Relaxed structures: Ba2Sr2Sb2O

In Ba2Sr2Sb2O, one Sb atom in 10 was replaced by Si or Bi. All runs used one cell of 35 atoms, in which the atoms and the lattice relaxed.

Ba2Sr2Sb2O (I4/mmm), relaxed in HSE06 (VASP):
{"group": "I4/mmm", "cell": {"a": 5.071, "c": 17.984}, "sites": [["Ba", "4e", 0, 0, 0.1674], ["O", "2a", 0, 0, 0], ["Sb", "4e", 0, 0, 0.3674], ["Sr", "4c", 0, 0.5, 0]]}

Si substituting for Sb in Ba2Sr2Sb2O (I4/mmm), 1 in 10, relaxed in r2SCAN (VASP):
{"group": "I4", "cell": {"a": 11.329, "c": 18.04}, "sites": [["Ba", "2a", 0, 0, 0.4219], ["Ba", "2a", 0, 0, 0.7646], ["Ba", "8c", 0.0989, 0.2954, 0.2656], ["Ba", "8c", 0.0991, 0.2997, 0.9319], ["O", "2a", 0, 0, 0.6098], ["O", "8c", 0.1004, 0.3001, 0.102], ["Sb", "2a", 0, 0, 0.9664], ["Sb", "8c", 0.0997, 0.3014, 0.7331], ["Sb", "8c", 0.0999, 0.2992, 0.4679], ["Si", "2a", 0, 0, 0.2296], ["Sr", "4b", 0, 0.5, 0.1004], ["Sr", "8c", 0.0986, 0.8025, 0.1012], ["Sr", "8c", 0.1005, 0.8009, 0.5999]]}

Si substituting for Sb in Ba2Sr2Sb2O (I4/mmm), 1 in 10, relaxed in PBEsol (VASP):
{"group": "I4", "cell": {"a": 11.192, "c": 17.798}, "sites": [["Ba", "2a", 0, 0, 0.2207], ["Ba", "2a", 0, 0, 0.5643], ["Ba", "8c", 0.0989, 0.2952, 0.0652], ["Ba", "8c", 0.099, 0.2997, 0.7319], ["O", "2a", 0, 0, 0.4114], ["O", "8c", 0.1005, 0.3003, 0.9025], ["Sb", "2a", 0, 0, 0.7661], ["Sb", "8c", 0.0995, 0.3015, 0.5335], ["Sb", "8c", 0.0999, 0.2992, 0.2674], ["Si", "2a", 0, 0, 0.0295], ["Sr", "4b", 0, 0.5, 0.4004], ["Sr", "8c", 0.0986, 0.8025, 0.9014], ["Sr", "8c", 0.1006, 0.801, 0.3998]]}

Bi substituting for Sb in Ba2Sr2Sb2O (I4/mmm), 1 in 10, relaxed in r2SCAN (VASP):
{"group": "I4", "cell": {"a": 11.388, "c": 18.03}, "sites": [["Ba", "2a", 0, 0, 0.4351], ["Ba", "2a", 0, 0, 0.7679], ["Ba", "8c", 0.1004, 0.3, 0.9333], ["Ba", "8c", 0.1004, 0.3015, 0.268], ["Bi", "2a", 0, 0, 0.2343], ["O", "2a", 0, 0, 0.5984], ["O", "8c", 0.1001, 0.3002, 0.0986], ["Sb", "2a", 0, 0, 0.9675], ["Sb", "8c", 0.1, 0.3002, 0.4677], ["Sb", "8c", 0.1001, 0.2998, 0.7323], ["Sr", "4b", 0, 0.5, 0.0997], ["Sr", "8c", 0.1, 0.7998, 0.6], ["Sr", "8c", 0.1002, 0.7995, 0.0995]]}

Bi substituting for Sb in Ba2Sr2Sb2O (I4/mmm), 1 in 10, relaxed in PBEsol (VASP):
{"group": "I4", "cell": {"a": 11.254, "c": 17.788}, "sites": [["Ba", "2a", 0, 0, 0.2357], ["Ba", "2a", 0, 0, 0.5679], ["Ba", "8c", 0.1004, 0.3001, 0.7336], ["Ba", "8c", 0.1005, 0.3017, 0.068], ["Bi", "2a", 0, 0, 0.0349], ["O", "2a", 0, 0, 0.3978], ["O", "8c", 0.1001, 0.3001, 0.8982], ["Sb", "2a", 0, 0, 0.7672], ["Sb", "8c", 0.1, 0.3003, 0.2673], ["Sb", "8c", 0.1001, 0.2998, 0.5326], ["Sr", "4b", 0, 0.5, 0.3997], ["Sr", "8c", 0.1, 0.7998, 0.4], ["Sr", "8c", 0.1002, 0.7994, 0.8995]]}

Bi substituting for Sb in Ba2Sr2Sb2O (I4/mmm), 1 in 10, relaxed in HSE06 (VASP):
{"group": "I4", "cell": {"a": 11.349, "c": 18.012}, "sites": [["Ba", "2a", 0, 0, 0.4355], ["Ba", "2a", 0, 0, 0.7684], ["Ba", "8c", 0.1004, 0.3, 0.9335], ["Ba", "8c", 0.1005, 0.3017, 0.2685], ["Bi", "2a", 0, 0, 0.2346], ["O", "2a", 0, 0, 0.5976], ["O", "8c", 0.1001, 0.3002, 0.0979], ["Sb", "2a", 0, 0, 0.9674], ["Sb", "8c", 0.1, 0.3003, 0.4676], ["Sb", "8c", 0.1001, 0.2998, 0.7324], ["Sr", "4b", 0, 0.5, 0.0997], ["Sr", "8c", 0.1, 0.7998, 0.6], ["Sr", "8c", 0.1002, 0.7994, 0.0995]]}
